Relaxed structures from a DFT study of the etch step *Al + *OH + HF(g) + H2O(g) → *Al-F + H2O(g) + H2O(g) (HF turning OH into H2O, with H2O as the proton's relay) on AlN(0001), with OH on three in four of the top Al atoms and H2O on the rest

They can include metastable forms, forms that only their symmetry keeps from distorting, and reference structures, such as a clean host or a free molecule. Many lattices were held, and may come from another functional. Learned potentials proposed many of the starting structures, and made any amorphous part.

A slab (48 Al, 24 H, 48 N and 12 O atoms), relaxed in r2SCAN+rVV10 with the first 57 atoms held:
132
Lattice="10.7517 0 0 -5.3759 9.3113 0 0 0 27.5" pbc="T T F"
H 1.787 0.009 6
H -0.886 1.552 6
H 1.787 3.095 6.001
H 7.163 3.113 6
H 4.49 4.656 6.001
H 1.787 6.216 6.001
H 7.163 6.198 6.001
H -0.886 7.76 6.001
H 1.787 9.302 6.001
N 7.169 0.002 7.023
N 4.48 1.552 7.023
N 9.854 1.552 7.022
N 1.793 3.105 7.023
N 7.169 3.102 7.023
N -0.896 4.656 7.023
N 4.478 4.656 7.023
N -3.583 6.209 7.023
N 1.793 6.206 7.023
N -0.898 7.76 7.023
N 4.48 7.759 7.023
N -3.583 9.31 7.023
Al 3.62 0.064 7.588
Al 0.896 1.552 7.617
Al 6.199 1.552 7.587
Al 3.621 3.04 7.587
Al -1.755 3.167 7.588
Al 0.823 4.656 7.587
Al 6.272 4.655 7.617
Al -1.755 6.144 7.587
Al 3.62 6.271 7.587
Al 0.896 7.76 7.617
Al 6.199 7.759 7.587
Al 3.621 9.248 7.588
N 3.584 0 9.482
N 8.96 0 9.482
N 0.896 1.552 9.482
N 6.272 1.552 9.482
N -1.792 3.104 9.482
N 3.584 3.104 9.482
N 0.896 4.656 9.482
N 6.272 4.656 9.482
N -1.792 6.207 9.482
N 3.584 6.207 9.482
N -4.48 7.759 9.482
N 0.896 7.759 9.482
Al 1.792 0 10.071
Al 7.168 0 10.071
Al -0.896 1.552 10.071
Al 4.48 1.552 10.071
Al 1.792 3.104 10.071
Al 7.168 3.104 10.071
Al -0.896 4.656 10.071
Al 4.48 4.656 10.071
Al -3.584 6.207 10.071
Al 1.792 6.207 10.071
Al -0.896 7.759 10.071
Al 4.48 7.759 10.071
N 1.782 0.008 11.946
N 9.847 1.556 11.943
N 7.16 3.109 11.95
N 7.172 6.197 11.944
N 4.484 7.755 11.945
N 4.485 1.554 11.953
N 1.797 3.105 11.955
N -0.883 4.65 11.951
N 4.481 4.655 11.954
N 1.788 6.212 11.96
N -0.896 7.762 11.953
N 1.79 9.305 11.957
Al 3.576 0.01 12.543
Al 6.276 7.748 12.546
Al 0.88 1.565 12.556
Al 6.276 1.555 12.57
Al 3.59 3.103 12.584
Al 8.951 3.11 12.568
Al 0.904 4.653 12.59
Al 6.269 4.656 12.584
Al -1.787 6.193 12.555
Al 3.587 6.207 12.571
Al 0.893 7.758 12.572
Al 3.592 9.306 12.555
N 3.551 0.006 14.423
N 0.856 1.563 14.423
N 8.938 3.118 14.437
N -1.771 6.19 14.426
N 3.588 6.216 14.445
N -4.458 7.746 14.418
N 3.594 9.294 14.429
N 6.288 1.541 14.456
N 3.603 3.089 14.471
N 0.926 4.65 14.488
N 6.268 4.668 14.461
N 0.872 7.768 14.472
Al 1.755 0.011 14.957
Al 9.813 1.562 15.048
Al -0.931 7.757 14.976
Al 1.811 9.307 15.003
Al 4.49 1.524 15.072
Al 1.802 3.069 15.081
Al 7.157 3.118 15.085
Al -0.886 4.635 15.081
Al 4.477 4.667 15.08
Al -3.564 6.205 15.057
Al 1.807 6.218 15.07
Al 4.505 7.753 15.054
O 1.522 0.071 16.788
O 4.532 1.136 16.791
O 9.554 1.485 16.785
O 1.797 2.698 16.804
O 6.925 3.194 16.822
O -0.942 4.503 16.82
O 4.366 4.797 16.826
O -3.367 6.392 16.811
O 1.87 6.483 16.821
O -1.196 7.818 16.797
O 4.707 7.903 16.804
O 2.009 9.066 16.831
H -2.076 7.33 17.011
H 2.017 8.051 17.021
H -4.723 8.905 17.02
H 8.237 0.163 17.131
H 1.518 1.046 17.053
H -1.181 8.777 17.087
H -0.954 2.313 17.225
H -3.088 5.565 17.231
H 2.605 6.015 17.247
H 4.951 7.064 17.222
H 5.24 1.567 17.285
H 2.542 3.039 17.314
H 5.088 4.359 17.297
H -0.233 4.92 17.321
H 7.646 2.85 17.358

A slab (48 Al, 1 F, 27 H, 48 N and 13 O atoms), relaxed in r2SCAN+rVV10 with the first 57 atoms held:
137
Lattice="10.7517 0 0 -5.3759 9.3113 0 0 0 27.5" pbc="T T F"
H 1.787 0.009 6
H -0.886 1.552 6
H 1.787 3.095 6.001
H 7.163 3.113 6
H 4.49 4.656 6.001
H 1.787 6.216 6.001
H 7.163 6.198 6.001
H -0.886 7.76 6.001
H 1.787 9.302 6.001
N 7.169 0.002 7.023
N 4.48 1.552 7.023
N 9.854 1.552 7.022
N 1.793 3.105 7.023
N 7.169 3.102 7.023
N -0.896 4.656 7.023
N 4.478 4.656 7.023
N -3.583 6.209 7.023
N 1.793 6.206 7.023
N -0.898 7.76 7.023
N 4.48 7.759 7.023
N -3.583 9.31 7.023
Al 3.62 0.064 7.588
Al 0.896 1.552 7.617
Al 6.199 1.552 7.587
Al 3.621 3.04 7.587
Al -1.755 3.167 7.588
Al 0.823 4.656 7.587
Al 6.272 4.655 7.617
Al -1.755 6.144 7.587
Al 3.62 6.271 7.587
Al 0.896 7.76 7.617
Al 6.199 7.759 7.587
Al 3.621 9.248 7.588
N 3.584 0 9.482
N 8.96 0 9.482
N 0.896 1.552 9.482
N 6.272 1.552 9.482
N -1.792 3.104 9.482
N 3.584 3.104 9.482
N 0.896 4.656 9.482
N 6.272 4.656 9.482
N -1.792 6.207 9.482
N 3.584 6.207 9.482
N -4.48 7.759 9.482
N 0.896 7.759 9.482
Al 1.792 0 10.071
Al 7.168 0 10.071
Al -0.896 1.552 10.071
Al 4.48 1.552 10.071
Al 1.792 3.104 10.071
Al 7.168 3.104 10.071
Al -0.896 4.656 10.071
Al 4.48 4.656 10.071
Al -3.584 6.207 10.071
Al 1.792 6.207 10.071
Al -0.896 7.759 10.071
Al 4.48 7.759 10.071
N 1.783 0.006 11.944
N 9.85 1.554 11.938
N 7.157 3.109 11.946
N -3.576 6.199 11.947
N 4.484 7.751 11.942
N 4.482 1.554 11.952
N 1.796 3.109 11.956
N -0.887 4.653 11.951
N 4.485 4.654 11.954
N 1.784 6.211 11.965
N -0.891 7.762 11.962
N 1.789 9.303 11.954
Al 3.576 0.01 12.544
Al 0.884 1.564 12.548
Al 6.276 7.748 12.548
Al 3.591 9.303 12.542
Al 6.276 1.554 12.566
Al 3.59 3.104 12.581
Al 8.949 3.109 12.554
Al 0.896 4.653 12.598
Al 6.273 4.66 12.585
Al -1.786 6.196 12.566
Al 3.585 6.204 12.569
Al 0.898 7.759 12.587
N 3.548 0.011 14.425
N 6.283 1.539 14.446
N 0.863 1.563 14.415
N 8.932 3.105 14.413
N -1.767 6.198 14.445
N 3.585 6.208 14.439
N -4.463 7.749 14.42
N 3.597 9.292 14.409
N 3.603 3.093 14.469
N 0.902 4.647 14.502
N 6.279 4.675 14.465
N 0.886 7.773 14.503
Al 1.751 0.009 14.96
Al 7.199 0.01 15.024
Al 9.821 1.559 15.006
Al 4.499 7.75 15.039
Al -0.926 7.768 14.982
Al 4.491 1.529 15.062
Al 1.8 3.074 15.078
Al 7.155 3.109 15.078
Al -0.914 4.623 15.094
Al 4.484 4.667 15.076
Al -3.562 6.216 15.079
Al 1.807 6.206 15.089
O 1.538 0.12 16.792
O 4.591 1.149 16.788
O 9.567 1.5 16.759
O 1.797 2.67 16.793
O 6.882 3.021 16.811
O -1.177 4.354 16.791
O 4.353 4.793 16.821
O 1.938 6.329 16.84
O -3.419 6.511 16.812
O -1.144 7.917 16.803
O 4.606 7.909 16.794
O 7.555 0.016 16.853
H 8.355 0.719 16.975
H 1.548 1.118 17.028
H -1.087 8.913 17.032
H -1.122 2.393 17.146
H -2.021 7.498 17.072
H 2.62 8.481 17.096
H -4.689 8.985 17.065
H 5.337 1.579 17.234
H 2.717 5.843 17.167
H 4.884 7.089 17.227
H 7.601 3.382 17.342
H 5.036 4.31 17.305
H 2.467 3.074 17.355
H -3.098 5.8 17.378
H -0.977 4.931 17.544
H 1.216 6.855 18.183
F -1.296 5.93 18.976
H 0.683 8.092 18.982
H -0.449 6.462 19.062
O 0.806 7.14 19.054

A slab (48 Al, 1 F, 27 H, 48 N and 13 O atoms), relaxed in r2SCAN+rVV10 with the first 57 atoms held:
137
Lattice="10.7517 0 0 -5.3759 9.3113 0 0 0 27.5" pbc="T T F"
H 1.787 0.009 6
H -0.886 1.552 6
H 1.787 3.095 6.001
H 7.163 3.113 6
H 4.49 4.656 6.001
H 1.787 6.216 6.001
H 7.163 6.198 6.001
H -0.886 7.76 6.001
H 1.787 9.302 6.001
N 7.169 0.002 7.023
N 4.48 1.552 7.023
N 9.854 1.552 7.022
N 1.793 3.105 7.023
N 7.169 3.102 7.023
N -0.896 4.656 7.023
N 4.478 4.656 7.023
N -3.583 6.209 7.023
N 1.793 6.206 7.023
N -0.898 7.76 7.023
N 4.48 7.759 7.023
N -3.583 9.31 7.023
Al 3.62 0.064 7.588
Al 0.896 1.552 7.617
Al 6.199 1.552 7.587
Al 3.621 3.04 7.587
Al -1.755 3.167 7.588
Al 0.823 4.656 7.587
Al 6.272 4.655 7.617
Al -1.755 6.144 7.587
Al 3.62 6.271 7.587
Al 0.896 7.76 7.617
Al 6.199 7.759 7.587
Al 3.621 9.248 7.588
N 3.584 0 9.482
N 8.96 0 9.482
N 0.896 1.552 9.482
N 6.272 1.552 9.482
N -1.792 3.104 9.482
N 3.584 3.104 9.482
N 0.896 4.656 9.482
N 6.272 4.656 9.482
N -1.792 6.207 9.482
N 3.584 6.207 9.482
N -4.48 7.759 9.482
N 0.896 7.759 9.482
Al 1.792 0 10.071
Al 7.168 0 10.071
Al -0.896 1.552 10.071
Al 4.48 1.552 10.071
Al 1.792 3.104 10.071
Al 7.168 3.104 10.071
Al -0.896 4.656 10.071
Al 4.48 4.656 10.071
Al -3.584 6.207 10.071
Al 1.792 6.207 10.071
Al -0.896 7.759 10.071
Al 4.48 7.759 10.071
N 1.789 0.005 11.947
N -0.9 1.558 11.936
N 7.158 3.106 11.943
N 4.483 4.654 11.947
N -3.575 6.199 11.95
N 4.487 7.754 11.942
N 4.483 1.551 11.952
N 1.793 3.106 11.952
N -0.893 4.663 11.957
N 1.784 6.208 11.964
N -0.892 7.76 11.97
N 1.789 9.3 11.951
Al 0.885 1.56 12.55
Al 3.592 9.309 12.538
Al 3.58 0.009 12.562
Al 6.277 1.55 12.566
Al 3.59 3.103 12.572
Al 8.949 3.112 12.553
Al 0.892 4.648 12.587
Al 6.272 4.656 12.577
Al -1.793 6.205 12.594
Al 3.588 6.205 12.555
Al -4.471 7.749 12.552
Al 0.899 7.759 12.587
N 3.559 0.015 14.446
N 6.289 1.529 14.442
N 0.867 1.559 14.415
N 8.936 3.115 14.411
N 6.265 4.659 14.447
N 3.587 6.211 14.428
N -4.461 7.751 14.424
N 3.6 9.303 14.402
N 3.598 3.096 14.452
N 0.899 4.64 14.488
N -1.789 6.217 14.498
N 0.903 7.76 14.506
Al 1.761 0.006 14.98
Al 7.208 0.009 15.033
Al 9.826 1.57 15.011
Al 1.809 6.19 15.029
Al -0.916 7.781 15.04
Al 4.502 7.764 15.015
Al 4.498 1.545 15.071
Al 1.802 3.067 15.067
Al 7.156 3.104 15.073
Al -0.919 4.631 15.101
Al 4.484 4.652 15.052
Al 7.153 6.196 15.111
O 1.573 0.179 16.807
O 4.606 1.26 16.805
O 9.602 1.553 16.765
O 1.874 2.68 16.788
O 6.906 2.946 16.792
O -1.032 4.414 16.811
O 4.235 4.737 16.806
O 2.095 6.14 16.82
O 6.889 6.18 16.832
O 4.559 7.928 16.774
O -0.912 8.011 16.817
O 7.622 0.011 16.854
H 8.334 0.792 16.97
H 1.658 1.208 16.997
H 2.969 5.65 17.027
H -1.131 2.457 17.134
H 2.852 8.563 17.059
H -0.875 9 17.053
H -4.69 9.172 17.095
H 5.346 1.751 17.205
H 5.113 7.236 17.172
H 2.644 3.001 17.274
H 7.347 3.604 17.34
H 5.049 4.851 17.314
H -1.225 5.099 17.471
H -3.174 6.311 17.503
H -1.291 7.359 17.596
H 1.52 6.241 17.676
F -1.651 6.481 18.451
H -0.119 6.381 18.918
O 0.869 6.438 18.995
H 1.042 7.325 19.329

A slab (48 Al, 1 F, 27 H, 48 N and 13 O atoms), relaxed in r2SCAN+rVV10 with the first 57 atoms held:
137
Lattice="10.7517 0 0 -5.3759 9.3113 0 0 0 27.5" pbc="T T F"
H 1.787 0.009 6
H -0.886 1.552 6
H 1.787 3.095 6.001
H 7.163 3.113 6
H 4.49 4.656 6.001
H 1.787 6.216 6.001
H 7.163 6.198 6.001
H -0.886 7.76 6.001
H 1.787 9.302 6.001
N 7.169 0.002 7.023
N 4.48 1.552 7.023
N 9.854 1.552 7.022
N 1.793 3.105 7.023
N 7.169 3.102 7.023
N -0.896 4.656 7.023
N 4.478 4.656 7.023
N -3.583 6.209 7.023
N 1.793 6.206 7.023
N -0.898 7.76 7.023
N 4.48 7.759 7.023
N -3.583 9.31 7.023
Al 3.62 0.064 7.588
Al 0.896 1.552 7.617
Al 6.199 1.552 7.587
Al 3.621 3.04 7.587
Al -1.755 3.167 7.588
Al 0.823 4.656 7.587
Al 6.272 4.655 7.617
Al -1.755 6.144 7.587
Al 3.62 6.271 7.587
Al 0.896 7.76 7.617
Al 6.199 7.759 7.587
Al 3.621 9.248 7.588
N 3.584 0 9.482
N 8.96 0 9.482
N 0.896 1.552 9.482
N 6.272 1.552 9.482
N -1.792 3.104 9.482
N 3.584 3.104 9.482
N 0.896 4.656 9.482
N 6.272 4.656 9.482
N -1.792 6.207 9.482
N 3.584 6.207 9.482
N -4.48 7.759 9.482
N 0.896 7.759 9.482
Al 1.792 0 10.071
Al 7.168 0 10.071
Al -0.896 1.552 10.071
Al 4.48 1.552 10.071
Al 1.792 3.104 10.071
Al 7.168 3.104 10.071
Al -0.896 4.656 10.071
Al 4.48 4.656 10.071
Al -3.584 6.207 10.071
Al 1.792 6.207 10.071
Al -0.896 7.759 10.071
Al 4.48 7.759 10.071
N 1.784 0.004 11.948
N 4.486 1.552 11.948
N 9.848 1.555 11.94
N 1.795 3.101 11.95
N 7.156 3.105 11.943
N 4.481 4.658 11.947
N -0.891 4.659 11.959
N -3.575 6.202 11.95
N 1.79 6.209 11.959
N -0.894 7.762 11.966
N 4.486 7.76 11.951
N 1.793 9.3 11.952
Al 8.944 3.105 12.55
Al 3.577 0.015 12.552
Al 8.963 0 12.569
Al 6.278 1.544 12.574
Al 0.88 1.559 12.554
Al 3.593 3.102 12.568
Al 0.903 4.648 12.572
Al 6.269 4.657 12.572
Al -1.791 6.206 12.578
Al 3.591 6.211 12.564
Al -4.474 7.75 12.563
Al 0.901 7.76 12.583
N 3.554 0.023 14.432
N 8.974 0 14.443
N 6.287 1.526 14.448
N 0.86 1.559 14.42
N 3.604 3.096 14.447
N 8.928 3.118 14.415
N 6.263 4.666 14.436
N 3.59 6.219 14.442
N -4.456 7.744 14.443
N 0.91 4.637 14.468
N -1.774 6.207 14.487
N 0.892 7.749 14.482
Al 1.76 0.01 14.979
Al 9.824 1.575 15.049
Al -0.898 4.629 15.01
Al 4.487 4.659 15.049
Al 1.808 6.199 15.033
Al -0.914 7.79 15
Al 4.5 1.546 15.066
Al 1.811 3.063 15.061
Al 7.137 3.103 15.068
Al 7.167 6.188 15.103
Al 4.499 7.769 15.053
Al 1.817 9.307 15.104
O 1.536 0.139 16.806
O 4.586 1.262 16.809
O -0.964 1.81 16.803
O 1.857 2.682 16.78
O 6.915 3.088 16.802
O -0.899 4.394 16.801
O 4.24 4.774 16.794
O 1.998 6.02 16.82
O 7.077 6.026 16.832
O -1.03 8.035 16.77
O 4.605 7.963 16.808
O 1.995 9.223 16.852
H 1.573 1.143 17.028
H -0.954 9.022 17.03
H -0.896 3.404 17.056
H 2.863 5.561 17.054
H 2.863 8.847 17.092
H -4.716 9.052 17.068
H 8.93 1.589 17.198
H 5.382 1.653 17.206
H 7.083 3.967 17.179
H 2.628 2.995 17.267
H 4.932 7.177 17.268
H 4.907 4.409 17.383
H -1 5.085 17.545
H -3.001 6.31 17.461
H -1.135 7.311 17.53
H 1.662 6.605 17.651
H 1.24 8.26 18.186
F -1.214 6.285 18.365
O 1.248 7.416 18.698
H 0.328 7.129 18.857

A slab (48 Al, 1 F, 27 H, 48 N and 13 O atoms), relaxed in r2SCAN+rVV10 with the first 57 atoms held:
137
Lattice="10.7517 0 0 -5.3759 9.3113 0 0 0 27.5" pbc="T T F"
H 1.787 0.009 6
H -0.886 1.552 6
H 1.787 3.095 6.001
H 7.163 3.113 6
H 4.49 4.656 6.001
H 1.787 6.216 6.001
H 7.163 6.198 6.001
H -0.886 7.76 6.001
H 1.787 9.302 6.001
N 7.169 0.002 7.023
N 4.48 1.552 7.023
N 9.854 1.552 7.022
N 1.793 3.105 7.023
N 7.169 3.102 7.023
N -0.896 4.656 7.023
N 4.478 4.656 7.023
N -3.583 6.209 7.023
N 1.793 6.206 7.023
N -0.898 7.76 7.023
N 4.48 7.759 7.023
N -3.583 9.31 7.023
Al 3.62 0.064 7.588
Al 0.896 1.552 7.617
Al 6.199 1.552 7.587
Al 3.621 3.04 7.587
Al -1.755 3.167 7.588
Al 0.823 4.656 7.587
Al 6.272 4.655 7.617
Al -1.755 6.144 7.587
Al 3.62 6.271 7.587
Al 0.896 7.76 7.617
Al 6.199 7.759 7.587
Al 3.621 9.248 7.588
N 3.584 0 9.482
N 8.96 0 9.482
N 0.896 1.552 9.482
N 6.272 1.552 9.482
N -1.792 3.104 9.482
N 3.584 3.104 9.482
N 0.896 4.656 9.482
N 6.272 4.656 9.482
N -1.792 6.207 9.482
N 3.584 6.207 9.482
N -4.48 7.759 9.482
N 0.896 7.759 9.482
Al 1.792 0 10.071
Al 7.168 0 10.071
Al -0.896 1.552 10.071
Al 4.48 1.552 10.071
Al 1.792 3.104 10.071
Al 7.168 3.104 10.071
Al -0.896 4.656 10.071
Al 4.48 4.656 10.071
Al -3.584 6.207 10.071
Al 1.792 6.207 10.071
Al -0.896 7.759 10.071
Al 4.48 7.759 10.071
N -0.901 1.564 11.945
N 1.796 3.101 11.945
N 7.163 3.107 11.949
N 7.169 6.199 11.944
N 4.479 7.754 11.949
N 1.791 9.306 11.944
N 1.796 0 11.954
N 4.484 1.545 11.961
N -0.889 4.666 11.955
N 4.476 4.659 11.952
N 1.782 6.209 11.955
N -0.892 7.756 11.959
Al 8.96 0.001 12.538
Al 0.891 1.558 12.538
Al 6.274 7.748 12.543
Al 6.283 1.547 12.566
Al -1.795 3.129 12.571
Al 3.588 3.101 12.559
Al 0.9 4.65 12.582
Al 6.268 4.655 12.565
Al -1.794 6.207 12.585
Al 3.567 6.209 12.577
Al 0.897 7.761 12.587
Al -1.782 9.299 12.583
N 8.977 0.005 14.408
N 0.877 1.547 14.407
N 6.297 1.538 14.449
N 3.6 3.096 14.442
N -1.795 3.15 14.443
N 6.257 4.654 14.437
N -4.474 7.748 14.421
N 0.927 4.611 14.465
N -1.826 6.206 14.467
N 3.552 6.216 14.459
N 0.914 7.785 14.463
N -1.79 9.289 14.482
Al 4.503 1.547 15.03
Al 9.835 1.571 14.97
Al 1.811 3.059 15.039
Al 4.477 4.661 15.025
Al 4.485 7.766 15.006
Al -3.599 9.305 14.953
Al 1.828 9.309 15.049
Al 7.162 3.109 15.057
Al -0.852 4.704 15.138
Al 1.726 6.196 15.132
Al 7.148 6.191 15.051
Al -0.857 7.691 15.158
F -0.033 6.238 16.226
O 1.516 0.149 16.791
O 4.549 1.451 16.807
O 9.754 1.65 16.772
O 1.847 2.725 16.789
O 7.005 3 16.802
O 4.408 4.753 16.806
O 7.031 6.091 16.813
O 4.611 7.994 16.777
O 2.09 9.173 16.819
O -0.907 4.055 16.88
O 2.286 5.993 16.893
O -1.113 8.294 16.92
H 4.352 0.024 17.02
H 1.555 1.156 16.989
H -0.95 2.935 16.95
H 2.965 8.753 16.976
H -4.767 9.102 17.006
H 8.877 1.382 17.097
H 3.218 5.585 17.074
H 5.345 1.889 17.162
H 2.713 2.877 17.192
H 5.272 4.867 17.223
H 5.017 7.227 17.205
H 7.299 3.787 17.276
H -3.165 6.678 17.334
H -0.178 4.376 17.424
H -0.516 7.895 17.594
H 1.844 6.43 17.654
H 1.388 8.388 17.917
O 0.964 7.673 18.523
H 1.081 7.963 19.432

A slab (48 Al, 1 F, 27 H, 48 N and 13 O atoms), relaxed in r2SCAN+rVV10 with the first 57 atoms held:
137
Lattice="10.7517 0 0 -5.3759 9.3113 0 0 0 27.5" pbc="T T F"
H 1.787 0.009 6
H -0.886 1.552 6
H 1.787 3.095 6.001
H 7.163 3.113 6
H 4.49 4.656 6.001
H 1.787 6.216 6.001
H 7.163 6.198 6.001
H -0.886 7.76 6.001
H 1.787 9.302 6.001
N 7.169 0.002 7.023
N 4.48 1.552 7.023
N 9.854 1.552 7.022
N 1.793 3.105 7.023
N 7.169 3.102 7.023
N -0.896 4.656 7.023
N 4.478 4.656 7.023
N -3.583 6.209 7.023
N 1.793 6.206 7.023
N -0.898 7.76 7.023
N 4.48 7.759 7.023
N -3.583 9.31 7.023
Al 3.62 0.064 7.588
Al 0.896 1.552 7.617
Al 6.199 1.552 7.587
Al 3.621 3.04 7.587
Al -1.755 3.167 7.588
Al 0.823 4.656 7.587
Al 6.272 4.655 7.617
Al -1.755 6.144 7.587
Al 3.62 6.271 7.587
Al 0.896 7.76 7.617
Al 6.199 7.759 7.587
Al 3.621 9.248 7.588
N 3.584 0 9.482
N 8.96 0 9.482
N 0.896 1.552 9.482
N 6.272 1.552 9.482
N -1.792 3.104 9.482
N 3.584 3.104 9.482
N 0.896 4.656 9.482
N 6.272 4.656 9.482
N -1.792 6.207 9.482
N 3.584 6.207 9.482
N -4.48 7.759 9.482
N 0.896 7.759 9.482
Al 1.792 0 10.071
Al 7.168 0 10.071
Al -0.896 1.552 10.071
Al 4.48 1.552 10.071
Al 1.792 3.104 10.071
Al 7.168 3.104 10.071
Al -0.896 4.656 10.071
Al 4.48 4.656 10.071
Al -3.584 6.207 10.071
Al 1.792 6.207 10.071
Al -0.896 7.759 10.071
Al 4.48 7.759 10.071
N 7.165 3.102 11.946
N -0.89 4.649 11.946
N 4.481 4.656 11.941
N 7.171 6.2 11.939
N 4.484 7.759 11.946
N 1.795 0.013 11.952
N -0.895 1.549 11.95
N 4.484 1.552 11.958
N 1.791 3.102 11.951
N 1.784 6.214 11.96
N -0.895 7.766 11.96
N 1.785 9.303 11.961
Al -1.787 6.198 12.55
Al 3.586 6.205 12.543
Al -4.466 7.759 12.54
Al 3.583 0.01 12.583
Al 0.893 1.559 12.579
Al 6.274 1.555 12.584
Al 3.586 3.105 12.567
Al 8.955 3.104 12.563
Al 0.895 4.65 12.575
Al 6.271 4.651 12.561
Al 0.887 7.76 12.591
Al 3.582 9.308 12.553
N 3.592 3.118 14.435
N 8.955 3.094 14.432
N 6.265 4.656 14.426
N -1.782 6.19 14.413
N 3.589 6.218 14.419
N -4.458 7.755 14.405
N 3.585 9.292 14.433
N 3.576 0.014 14.482
N 0.879 1.568 14.466
N 6.288 1.551 14.469
N 0.907 4.654 14.461
N 0.873 7.752 14.509
Al 9.835 1.549 15.02
Al 4.49 4.665 15.04
Al -3.576 6.193 15.023
Al 1.81 6.197 15.019
Al -0.938 7.746 15.036
Al 4.507 7.753 14.962
Al 1.77 0.006 15.064
Al 7.169 0.001 15.077
Al 4.494 1.58 15.084
Al 1.81 3.107 15.083
Al 7.169 3.123 15.089
Al -0.897 4.633 15.068
O 7.288 0.063 16.835
O 9.574 1.352 16.796
O 4.441 1.78 16.814
O 1.971 3.02 16.83
O 7.169 3.321 16.824
O -0.935 4.429 16.791
O 4.437 4.991 16.786
O 2.049 6.226 16.805
O -3.443 6.283 16.784
O -1.238 7.597 16.833
O 4.732 7.676 16.799
O -3.911 9.108 16.778
H 8.72 0.878 17.044
H -2.136 7.088 16.976
H 5.599 8.193 17.014
H 2.859 2.714 17.104
H 2.811 5.658 17.08
H 4.839 6.724 17.064
H 8.065 3.406 17.18
H 7.359 5.386 17.153
H 5.216 1.537 17.332
H 4.906 4.345 17.331
H 2.008 8.539 17.306
H 1.763 0.423 17.442
H -0.489 5.021 17.413
H -0.587 7.206 17.503
H -0.643 1.772 17.604
H 1.226 6.259 17.613
H 0.944 2.684 17.945
F 0.314 6.371 18.346
O 0.243 2.314 18.583
H -0.172 3.094 18.969

A slab (48 Al, 1 F, 27 H, 48 N and 13 O atoms), relaxed in r2SCAN+rVV10 with the first 57 atoms held:
137
Lattice="10.7517 0 0 -5.3759 9.3113 0 0 0 27.5" pbc="T T F"
H 1.787 0.009 6
H -0.886 1.552 6
H 1.787 3.095 6.001
H 7.163 3.113 6
H 4.49 4.656 6.001
H 1.787 6.216 6.001
H 7.163 6.198 6.001
H -0.886 7.76 6.001
H 1.787 9.302 6.001
N 7.169 0.002 7.023
N 4.48 1.552 7.023
N 9.854 1.552 7.022
N 1.793 3.105 7.023
N 7.169 3.102 7.023
N -0.896 4.656 7.023
N 4.478 4.656 7.023
N -3.583 6.209 7.023
N 1.793 6.206 7.023
N -0.898 7.76 7.023
N 4.48 7.759 7.023
N -3.583 9.31 7.023
Al 3.62 0.064 7.588
Al 0.896 1.552 7.617
Al 6.199 1.552 7.587
Al 3.621 3.04 7.587
Al -1.755 3.167 7.588
Al 0.823 4.656 7.587
Al 6.272 4.655 7.617
Al -1.755 6.144 7.587
Al 3.62 6.271 7.587
Al 0.896 7.76 7.617
Al 6.199 7.759 7.587
Al 3.621 9.248 7.588
N 3.584 0 9.482
N 8.96 0 9.482
N 0.896 1.552 9.482
N 6.272 1.552 9.482
N -1.792 3.104 9.482
N 3.584 3.104 9.482
N 0.896 4.656 9.482
N 6.272 4.656 9.482
N -1.792 6.207 9.482
N 3.584 6.207 9.482
N -4.48 7.759 9.482
N 0.896 7.759 9.482
Al 1.792 0 10.071
Al 7.168 0 10.071
Al -0.896 1.552 10.071
Al 4.48 1.552 10.071
Al 1.792 3.104 10.071
Al 7.168 3.104 10.071
Al -0.896 4.656 10.071
Al 4.48 4.656 10.071
Al -3.584 6.207 10.071
Al 1.792 6.207 10.071
Al -0.896 7.759 10.071
Al 4.48 7.759 10.071
N 1.782 0.012 11.948
N 4.484 1.554 11.95
N 9.851 1.553 11.948
N 7.161 3.107 11.947
N -3.579 6.2 11.938
N 4.48 7.753 11.944
N 1.795 3.105 11.961
N -0.887 4.649 11.95
N 4.482 4.655 11.954
N 1.787 6.209 11.963
N -0.889 7.765 11.953
N 1.79 9.303 11.954
Al 3.579 0.01 12.541
Al -1.786 6.199 12.545
Al 6.274 7.749 12.538
Al 0.884 1.566 12.565
Al 6.277 1.551 12.573
Al 3.593 3.102 12.58
Al 8.949 3.107 12.562
Al 0.897 4.654 12.592
Al 6.273 4.658 12.575
Al 3.586 6.206 12.572
Al 0.9 7.758 12.586
Al 3.586 9.302 12.556
N 3.553 0.008 14.42
N 6.284 1.539 14.449
N 8.939 3.102 14.434
N 6.279 4.673 14.447
N -1.772 6.202 14.41
N -4.463 7.751 14.404
N 3.595 9.292 14.429
N 0.864 1.569 14.453
N 3.607 3.091 14.466
N 0.903 4.648 14.494
N 3.589 6.213 14.452
N 0.885 7.755 14.491
Al 1.763 0.002 14.959
Al 9.815 1.556 15.008
Al -0.923 7.758 14.974
Al 4.506 7.754 15.046
Al 4.498 1.523 15.069
Al 1.813 3.089 15.077
Al 7.149 3.11 15.079
Al -0.915 4.642 15.074
Al 4.496 4.663 15.066
Al -3.56 6.216 15.051
Al 1.808 6.204 15.082
Al 1.806 9.309 15.079
O 7.394 0.012 16.83
O 4.54 1.15 16.795
O 9.566 1.384 16.793
O 1.894 2.821 16.823
O 6.945 3.114 16.812
O -1.171 4.543 16.787
O 4.398 4.776 16.817
O -3.367 6.412 16.797
O -1.136 7.876 16.798
O 4.792 7.862 16.805
O -3.869 9.247 16.778
O 1.984 6.247 16.853
H 8.738 0.818 17.018
H -2.023 7.459 17.042
H -4.766 8.69 16.971
H -1.083 8.866 17.041
H -2.871 5.652 17.146
H 2.835 5.844 17.123
H 1.534 0.811 17.21
H 5.341 1.453 17.249
H 2.721 3.136 17.218
H 5.016 7.009 17.208
H 2.1 8.451 17.241
H 7.733 3.36 17.309
H 5.141 4.357 17.276
H -0.594 4.947 17.458
H -0.808 1.914 17.593
H 1.124 5.861 17.89
H 0.78 2.809 18.07
F 0.504 5.519 18.616
O 0.047 2.518 18.673
H -0.271 3.341 19.064
